Relaxed point defects in SrN2O6 (Pa-3)

Each is one defect in a periodic cell, named by the atoms that it adds and removes. Nearby atoms may have rearranged, and its site needn't be the most stable one. Unless it was free, the lattice is the bulk crystal's, which may come from another functional.

F in place of one O atom (FN16O47Sr8, charge +1), relaxed in r2SCAN:
72
Lattice="7.7687 7.7687 0 7.7687 0 -7.7687 0 7.7687 -7.7687" pbc="T T T"
Sr 7.787 7.782 -15.516
O 8.009 6.021 -13.364
O 9.513 7.605 -13.364
O 9.965 11.452 -13.409
O 11.453 9.839 -13.237
N 10.491 10.482 -12.968
N 9.032 6.55 -12.857
O 9.579 6.035 -11.846
F 9.759 9.939 -11.789
O 5.965 9.483 -11.459
O 13.435 13.362 -11.45
N 6.539 9.005 -10.443
N 12.885 12.887 -10.419
O 7.577 9.567 -9.986
O 6.08 7.978 -9.883
O 13.359 11.856 -9.869
O 11.856 13.441 -9.943
O 9.487 4.08 -9.574
O 9.936 7.958 -9.597
O 11.415 9.563 -9.558
O 9.452 11.858 -9.596
O 7.98 5.656 -9.459
O 2.183 8.023 -9.474
O 3.706 9.585 -9.486
O 7.976 13.469 -9.498
N 9.007 5.096 -9.001
N 2.703 9.042 -8.953
N 10.41 8.993 -9.047
N 8.998 12.891 -9.03
O 9.569 5.552 -7.963
O 9.884 9.452 -8.003
O 9.558 13.346 -7.999
O 2.216 9.526 -7.887
Sr 7.76 7.767 -7.781
Sr 11.649 11.64 -7.772
O 13.466 6.044 -7.559
O 5.661 6.086 -7.564
O 5.927 9.943 -7.58
O 6.018 2.164 -7.529
N 6.552 2.68 -6.515
N 5.096 6.544 -6.538
N 12.891 6.511 -6.534
N 6.472 10.411 -6.541
O 11.855 5.948 -6.086
O 4.081 5.967 -6.062
O 7.526 9.897 -6.092
O 7.612 2.18 -6.035
O 6.037 3.695 -5.973
O 13.349 7.536 -5.968
O 5.545 7.585 -5.977
O 5.945 11.399 -5.954
O 2.163 3.657 -5.689
O 9.448 7.547 -5.661
O 3.667 2.076 -5.603
O 7.963 5.946 -5.607
N 2.638 2.631 -5.131
N 8.995 6.5 -5.134
O 2.084 2.161 -4.099
O 9.573 5.991 -4.132
Sr 11.638 7.77 -3.878
Sr 7.764 11.644 -3.896
Sr 7.636 3.944 -3.834
Sr 3.934 7.632 -3.815
O 5.658 5.616 -3.701
O 5.96 9.442 -3.675
N 5.131 5.118 -2.674
N 6.52 8.989 -2.639
O 4.102 5.646 -2.172
O 7.544 9.554 -2.176
O 5.631 4.09 -2.145
O 6.051 7.964 -2.068
Sr 3.963 3.972 -0.164

F in place of one O atom (FN16O47Sr8, charge -1), loosely relaxed in r2SCAN:
72
Lattice="7.7687 7.7687 0 7.7687 0 -7.7687 0 7.7687 -7.7687" pbc="T T T"
O 7.907 5.999 -13.465
O 11.588 10.01 -13.485
O 10.158 11.579 -13.419
N 8.939 6.566 -13.001
N 10.939 10.826 -12.758
O 9.433 6.169 -11.912
Sr 3.935 7.778 -11.686
Sr 11.341 8.046 -11.665
Sr 8.042 11.342 -11.7
Sr 15.488 11.715 -11.697
F 9.315 9.314 -11.571
O 13.362 13.336 -11.465
O 6.09 9.387 -11.408
O 13.613 9.591 -11.429
N 12.846 12.9 -10.397
N 6.521 8.953 -10.302
O 11.844 13.482 -9.906
O 6.004 7.912 -9.8
O 13.334 11.891 -9.827
O 9.452 4.145 -9.679
O 7.449 9.54 -9.701
O 2.184 7.971 -9.617
O 3.671 9.566 -9.561
O 7.917 5.681 -9.465
O 9.533 11.834 -9.535
O 8.01 13.399 -9.501
O 11.361 9.545 -9.35
O 9.935 7.897 -9.273
N 2.633 9.026 -9.089
N 8.961 5.117 -9.041
N 9.036 12.869 -9.012
N 10.356 8.991 -8.823
O 9.509 5.517 -7.981
O 9.58 13.372 -7.988
O 9.781 9.538 -7.844
Sr 3.882 3.901 -7.714
O 13.408 6.156 -7.67
Sr 7.694 7.715 -7.677
O 5.948 2.194 -7.62
O 5.924 9.899 -7.519
O 5.645 6.024 -7.435
N 6.545 2.639 -6.599
N 12.874 6.608 -6.623
N 6.498 10.433 -6.54
N 5.076 6.503 -6.406
O 7.615 2.092 -6.212
O 11.848 6.052 -6.151
O 6.099 11.543 -6.094
O 6.077 3.619 -5.969
O 13.363 7.615 -6.039
O 7.482 9.853 -5.997
O 4.051 5.942 -5.947
O 1.7 7.514 -5.864
O 5.532 7.54 -5.861
O 2.137 3.701 -5.638
O 9.454 7.553 -5.639
O 3.661 2.134 -5.546
O 8.037 5.893 -5.545
N 2.613 2.669 -5.089
N 9.035 6.496 -5.077
O 2.042 2.174 -4.085
O 9.627 6.068 -4.055
O 5.897 5.434 -3.733
N 5.213 5.073 -2.755
N 6.459 9.057 -2.702
O 4.164 5.702 -2.425
O 7.531 9.578 -2.269
O 6.016 8.009 -2.17
O 5.569 4.058 -2.078
O 2.054 1.767 -0.329
Sr 3.864 3.913 -0.089
Sr 7.759 7.787 -0.108

F in place of one O atom (FN16O47Sr8, atomic moments summing to 0.8 μB), relaxed in r2SCAN:
72
Lattice="7.7687 7.7687 0 7.7687 0 -7.7687 0 7.7687 -7.7687" pbc="T T T"
O 9.451 7.57 -13.526
O 11.54 9.834 -13.462
O 10.11 11.493 -13.517
O 7.914 6.02 -13.442
N 10.802 10.66 -12.953
N 8.927 6.584 -12.946
O 9.412 6.154 -11.862
Sr 15.465 11.7 -11.698
Sr 11.461 7.858 -11.565
F 9.639 9.648 -11.603
Sr 7.907 11.442 -11.594
O 13.352 13.348 -11.46
O 6.061 9.358 -11.429
O 13.607 9.564 -11.433
N 12.831 12.908 -10.394
N 6.525 8.908 -10.345
O 11.829 13.488 -9.902
O 5.997 7.898 -9.806
O 7.513 9.467 -9.801
O 13.317 11.892 -9.832
O 9.461 4.135 -9.678
O 2.167 8.027 -9.581
O 3.683 9.598 -9.583
O 9.505 11.85 -9.488
O 8.017 13.449 -9.484
O 7.914 5.658 -9.431
O 9.946 7.903 -9.35
O 11.405 9.526 -9.327
N 2.662 9.065 -9.068
N 8.971 5.104 -9.034
N 9.035 12.907 -8.981
N 10.378 8.976 -8.846
O 9.549 5.517 -7.991
O 2.137 9.573 -8.04
O 9.589 13.415 -7.969
O 9.785 9.49 -7.863
Sr 3.872 3.902 -7.704
O 13.422 6.137 -7.667
Sr 7.711 7.723 -7.679
O 5.993 2.217 -7.558
O 5.906 9.923 -7.572
O 5.62 6.035 -7.442
N 12.862 6.575 -6.622
N 6.457 10.435 -6.562
N 6.556 2.666 -6.521
N 5.072 6.522 -6.411
O 11.838 5.996 -6.172
O 7.622 2.128 -6.105
O 5.99 11.499 -6.066
O 13.327 7.587 -6.036
O 7.466 9.889 -6.043
O 6.062 3.641 -5.902
O 4.053 5.966 -5.924
O 5.546 7.561 -5.88
O 2.127 3.702 -5.645
O 8.03 5.844 -5.579
O 9.431 7.519 -5.619
O 3.64 2.131 -5.547
N 2.589 2.665 -5.094
N 9.026 6.441 -5.096
O 2.006 2.167 -4.099
O 9.625 5.967 -4.094
Sr 11.643 7.764 -3.914
O 5.865 5.603 -3.753
N 5.245 5.115 -2.794
N 6.448 9.054 -2.687
O 4.166 5.64 -2.376
O 5.681 4.074 -2.211
O 7.503 9.592 -2.249
O 6.007 8.006 -2.144
Sr 3.955 3.986 -0.264
Sr 7.77 7.822 -0.079
